Relaxed structures: Fm-3m Ar(111) on P-3m1 SrMg2N2(0001)

1 cell of Ar(111) on 1 of SrMg2N2(0001), with [01-1] along [11-20]; the film is strained by −1.6% and −1.6% in the plane and +1.5% along its normal. The learned potential PET-MAD placed the film on the substrate, for up to three pairs of terminations. DFT then relaxed up to 6 Å on each side of the interface, with the rest of the substrate held and the rest of the film rigid, and the same atoms of each slab alone.

The interface (Ar7Mg6N6Sr3), relaxed in r2SCAN+rVV10:
22
Lattice="3.6027 0 0 -1.8013 3.12 0 0 0 53.76" pbc="T T F"
Mg 1.801 1.041 7.433
N 0 2.079 8.018
Sr 0.009 0.006 9.787
N 1.803 1.04 11.578
Mg 0 2.08 12.127
Mg 1.801 1.04 13.782
N 0 2.08 14.343
Sr 0 0 16.122
N 1.801 1.04 17.9
Mg 0 2.08 18.462
Mg 1.802 1.04 20.117
N 0 2.08 20.677
Sr -1.8 3.119 22.45
N 1.803 1.039 24.206
Mg 0.002 2.079 24.782
Ar -0.012 2.115 27.956
Ar 0.587 0.367 30.98
Ar 2.437 1.401 33.974
Ar 0.636 2.441 37.008
Ar 0.636 0.361 40.042
Ar 2.432 1.353 43.208
Ar 0.628 2.404 46.33

The strained slab of Fm-3m Ar(111) alone (Ar7), relaxed in r2SCAN+rVV10:
7
Lattice="3.6027 0 0 -1.8013 3.12 0 0 0 32" pbc="T T F"
Ar 0.277 2.288 6.652
Ar 0.258 0.195 9.778
Ar 2.451 1.391 12.992
Ar 0.65 2.431 16.026
Ar 0.65 0.351 19.06
Ar 2.445 1.343 22.226
Ar 0.642 2.394 25.348
